Relaxed crystal structures

Sn3(PO4)Br3 (R3), relaxed in r2SCAN+rVV10:
{"group": "R3", "cell": {"a": 14.161, "c": 4.631}, "sites": [["Sn", "9b", 0.1016, 0.1971, 0], ["P", "3a", 0, 0, 0.4915], ["O", "3a", 0, 0, 0.1517], ["O", "9b", 0.054, 0.9345, 0.5862], ["Br", "9b", 0.1727, 0.3939, 0.6128]]}

Al2TiSnO6 (P-3), relaxed in r2SCAN+rVV10:
{"group": "P-3", "cell": {"a": 4.875, "c": 11.333}, "sites": [["Sn", "2d", "2/3", "1/3", 0.3918], ["Ti", "2d", "1/3", "2/3", 0.219], ["Al", "2c", 0, 0, 0.1772], ["Al", "2d", "2/3", "1/3", 0.0225], ["O", "6g", 0.6469, 0.6699, 0.0935], ["O", "6g", 0.006, 0.6947, 0.2852]]}

MgSn2(BO3)2 (R-3), relaxed in r2SCAN+rVV10:
{"group": "R-3", "cell": {"a": 4.777, "c": 22.488}, "sites": [["Mg", "3a", 0, 0, 0], ["Sn", "6c", 0, 0, 0.2254], ["B", "6c", 0, 0, 0.3881], ["O", "18f", 0.2937, 0.012, 0.3889]]}

MgTi2SnO6 (P-3), relaxed in r2SCAN+rVV10:
{"group": "P-3", "cell": {"a": 5.049, "c": 11.489}, "sites": [["Sn", "2d", "2/3", "1/3", 0.394], ["Ti", "2d", "1/3", "2/3", 0.2219], ["Ti", "2c", 0, 0, 0.1795], ["Mg", "2d", "2/3", "1/3", 0.0284], ["O", "6g", 0.6523, 0.6923, 0.1038], ["O", "6g", 0.013, 0.6879, 0.2936]]}

Ti2SnGeO6 (R3), relaxed in r2SCAN+rVV10:
{"group": "R3", "cell": {"a": 5.013, "c": 19.901}, "sites": [["Sn", "3a", 0, 0, 0.3875], ["Ge", "3a", 0, 0, 0.6006], ["Ti", "3a", 0, 0, 0.1709], ["Ti", "3a", 0, 0, 0.8287], ["O", "9b", 0.334, 0.0023, 0.2197], ["O", "9b", 0.6644, 0.974, 0.7796]]}

Ti3Sn2O8 (R-3m), relaxed in r2SCAN+rVV10:
{"group": "R-3m", "cell": {"a": 5.865, "c": 19.653}, "sites": [["Ti", "9e", 0.5, 0, 0], ["Sn", "6c", 0, 0, 0.1123], ["O", "6c", 0, 0, 0.3842], ["O", "18h", 0.8261, 0.1739, 0.0527]]}

Sn2Mo3O8 (R3m), relaxed in r2SCAN+rVV10:
{"group": "R3m", "cell": {"a": 5.69, "c": 20.501}, "sites": [["Mo", "9b", 0.4821, 0.5179, 0], ["Sn", "3a", 0, 0, 0.1144], ["Sn", "3a", 0, 0, 0.8761], ["O", "3a", 0, 0, 0.403], ["O", "3a", 0, 0, 0.6183], ["O", "9b", 0.8326, 0.1674, 0.051], ["O", "9b", 0.1685, 0.8315, 0.9398]]}

MoO2 (P21/c), relaxed in r2SCAN+rVV10:
{"group": "P2_1/c", "cell": {"a": 5.559, "b": 4.868, "c": 5.622, "beta": 120.84}, "sites": [["Mo", "4e", 0.2299, 0.9921, 0.0168], ["O", "4e", 0.1133, 0.2165, 0.2369], ["O", "4e", 0.3895, 0.6957, 0.2966]]}

Sn2Mo3O8 (R3m), relaxed in r2SCAN+rVV10:
{"group": "R3m", "cell": {"a": 5.686, "c": 21.577}, "sites": [["Mo", "9b", 0.5179, 0.4821, 0], ["Sn", "3a", 0, 0, 0.109], ["Sn", "3a", 0, 0, 0.8823], ["O", "3a", 0, 0, 0.7323], ["O", "3a", 0, 0, 0.2877], ["O", "9b", 0.1677, 0.8323, 0.0489], ["O", "9b", 0.8316, 0.1684, 0.9428]]}

Sn2Mo3O8 (Cm), relaxed in r2SCAN+rVV10:
{"group": "Cm", "cell": {"a": 13.738, "b": 5.693, "c": 5, "beta": 104.25}, "sites": [["Mo", "4b", 0, 0.2249, 0.03], ["Mo", "2a", -0.0014, 0, 0.4633], ["Sn", "2a", 0.1819, 0.5, 0.6751], ["Sn", "2a", 0.8265, 0.5, 0.3962], ["O", "2a", 0.0857, 0, 0.8837], ["O", "4b", 0.091, 0.2471, 0.3972], ["O", "2a", 0.0819, 0.5, 0.9233], ["O", "2a", 0.8926, 0, 0.1042], ["O", "4b", 0.9211, 0.2395, 0.6209], ["O", "2a", 0.9176, 0.5, 0.1046]]}

Sn2Mo3O8 (P3m1), relaxed in r2SCAN+rVV10:
{"group": "P3m1", "cell": {"a": 5.699, "c": 6.893}, "sites": [["Mo", "3d", 0.4822, 0.5178, 0], ["Sn", "1c", "2/3", "1/3", 0.38], ["Sn", "1a", 0, 0, 0.6328], ["O", "1b", "1/3", "2/3", 0.2068], ["O", "1c", "2/3", "1/3", 0.8536], ["O", "3d", 0.8217, 0.1783, 0.1648], ["O", "3d", 0.1658, 0.8342, 0.825]]}
